Relaxed point defects in ScCsTe2 (P63/mmc)

Each is one defect in a periodic cell, named by the atoms that it adds and removes. Nearby atoms may have rearranged, and its site needn't be the most stable one. Unless it was free, the lattice is the bulk crystal's, which may come from another functional.

One Te vacancy (Cs14Sc14Te27, charge +2), relaxed in r2SCAN+rVV10:
55
Lattice="8.6261 7.4704 0 -2.1565 11.2056 0 0 0 17.5525" pbc="T T T"
Sc 0.009 7.468 0.004
Sc 4.311 7.479 0.004
Sc 2.146 11.2 0.005
Sc 4.313 14.941 0.024
Te 0.016 4.966 1.581
Te 4.314 5 1.61
Te 2.16 8.716 1.612
Te 6.479 8.731 1.583
Te 4.301 12.439 1.614
Te -0.016 12.451 1.583
Te 6.491 16.178 1.611
Cs 0.003 2.493 4.322
Cs 2.104 6.226 4.342
Cs 6.541 6.288 4.283
Cs 4.343 9.908 4.34
Cs 0.031 10.01 4.342
Cs 6.497 13.609 4.287
Cs 2.072 13.717 4.285
Te 4.453 5.074 7.104
Te 4.162 12.511 7.102
Te 6.494 16.023 7.104
Te 2.157 8.717 7.211
Te 0.005 4.874 7.319
Te 6.564 8.766 7.313
Te -0.09 12.506 7.314
Sc 2.44 3.909 8.617
Sc 6.181 11.357 8.617
Sc 6.48 18.35 8.618
Sc 0.056 7.409 8.806
Sc 4.345 7.543 8.805
Sc 2.072 11.195 8.814
Sc 4.315 14.934 8.824
Te 2.184 6.182 10.4
Te 6.524 6.254 10.384
Te -0.056 9.955 10.402
Te 4.329 10.002 10.391
Te 6.467 13.627 10.381
Te 2.106 13.733 10.389
Cs 0.005 4.96 13.247
Cs 2.154 8.714 13.226
Cs 6.482 8.731 13.247
Cs -0.027 12.461 13.247
Cs 4.352 4.993 13.252
Cs 4.283 12.476 13.252
Cs 6.454 16.143 13.251
Te -0.006 2.492 15.937
Te 2.158 6.23 15.942
Te -0.004 9.953 15.944
Te 4.299 9.963 15.946
Te 6.468 6.224 15.963
Te 2.156 13.698 15.96
Te 6.463 13.697 15.964
Sc 2.166 3.741 17.544
Sc 6.46 11.21 17.546
Sc 6.47 18.668 17.546

One interstitial Sc atom (Cs14Sc15Te28, charge +3), relaxed in r2SCAN+rVV10:
57
Lattice="8.6261 7.4704 0 -2.1565 11.2056 0 0 0 17.5525" pbc="T T T"
Sc 2.15 13.701 1.309
Te -0.052 5.001 1.637
Te 4.298 5.146 1.637
Te 2.153 8.652 1.641
Te 6.471 8.712 1.597
Te -0.139 12.364 1.639
Te 4.46 12.396 1.616
Te 6.533 16.208 1.635
Cs -0.034 2.501 4.542
Cs 6.498 6.245 4.536
Cs 4.316 9.934 4.533
Cs 2.132 6.222 4.561
Cs 0.013 9.941 4.559
Cs 6.48 13.717 4.562
Cs 2.158 13.698 4.808
Te 0.002 4.978 7.221
Te 4.322 5.014 7.238
Te 2.159 8.717 7.218
Te 6.469 8.715 7.22
Te -0.032 12.44 7.236
Te 4.343 12.428 7.239
Te 6.47 16.186 7.219
Sc 2.15 3.743 8.816
Sc -0.003 7.471 8.813
Sc 4.31 7.497 8.823
Sc 8.6 7.459 8.823
Sc 2.147 11.197 8.814
Sc 6.491 11.193 8.824
Sc 4.322 14.94 8.815
Te 0.01 2.481 10.409
Te 2.155 6.231 10.397
Te 6.447 6.216 10.405
Te -0.013 9.962 10.396
Te 4.306 9.981 10.406
Te 2.151 13.694 10.382
Te 6.466 13.692 10.4
Cs 0.008 4.98 13.047
Cs 2.147 8.726 13.047
Cs 6.459 8.714 13.028
Cs 6.457 16.183 13.048
Cs 4.288 4.941 13.063
Cs 0.042 12.447 13.065
Cs 4.288 12.488 13.066
Te -0.005 2.429 15.876
Te 6.414 6.247 15.894
Te 2.177 6.289 15.907
Te -0.066 9.937 15.91
Te 4.349 9.988 15.892
Te 6.516 13.651 15.901
Te 2.15 13.692 16.136
Sc 1.856 3.94 17.415
Sc 2.124 10.85 17.435
Sc 4.636 15.09 17.426
Sc 8.521 7.427 17.496
Sc -0.007 7.463 17.53
Sc 4.327 7.586 17.501
Sc 6.567 11.13 17.503

Sc in place of one Cs atom (Cs13Sc15Te28, charge +2), relaxed in r2SCAN+rVV10:
56
Lattice="8.6261 7.4704 0 -2.1565 11.2056 0 0 0 17.5525" pbc="T T T"
Sc 0.004 0.013 0.007
Sc 2.143 3.726 0.003
Sc 0.006 7.423 0.009
Sc 4.349 7.489 0.007
Sc 2.12 11.219 0.007
Sc 6.484 11.19 0.008
Te 4.336 4.982 1.546
Te 4.309 12.458 1.548
Te 6.473 16.166 1.546
Te 2.163 8.712 1.565
Te 0.006 4.896 1.66
Te 6.542 8.749 1.658
Te -0.06 12.488 1.658
Cs 2.202 6.223 4.222
Cs 6.493 6.193 4.232
Cs -0.011 9.928 4.225
Cs 4.298 9.987 4.222
Cs 2.178 13.726 4.228
Cs 6.442 13.7 4.232
Sc 0.005 2.497 5.783
Te 0.008 4.925 7.024
Te 6.532 8.744 7.02
Te -0.048 12.483 7.031
Te 4.314 4.972 7.13
Te 2.162 8.71 7.109
Te 4.328 12.442 7.122
Te 6.478 16.197 7.126
Sc 4.207 7.385 8.749
Sc 2.291 11.152 8.744
Sc 4.318 14.937 8.725
Sc 2.219 3.75 8.807
Sc -0.019 7.608 8.751
Sc 6.43 11.25 8.807
Sc 6.448 18.617 8.804
Te 0.001 2.493 10.317
Te 2.088 6.226 10.321
Te 6.434 6.249 10.311
Te 4.351 9.904 10.324
Te 0.03 10.023 10.317
Te 2.148 13.651 10.311
Te 6.511 13.707 10.316
Cs 0.003 4.968 13.231
Cs 4.306 4.975 13.226
Cs 6.477 8.724 13.231
Cs -0.017 12.45 13.232
Cs 4.321 12.443 13.225
Cs 6.47 16.194 13.226
Cs 2.156 8.719 13.256
Te -0.003 2.487 15.945
Te 6.473 6.245 15.94
Te 2.135 13.683 15.939
Te 6.485 13.678 15.941
Te 2.161 6.22 15.958
Te -0.01 9.95 15.967
Te 4.312 9.967 15.966
Sc 4.317 14.938 17.506
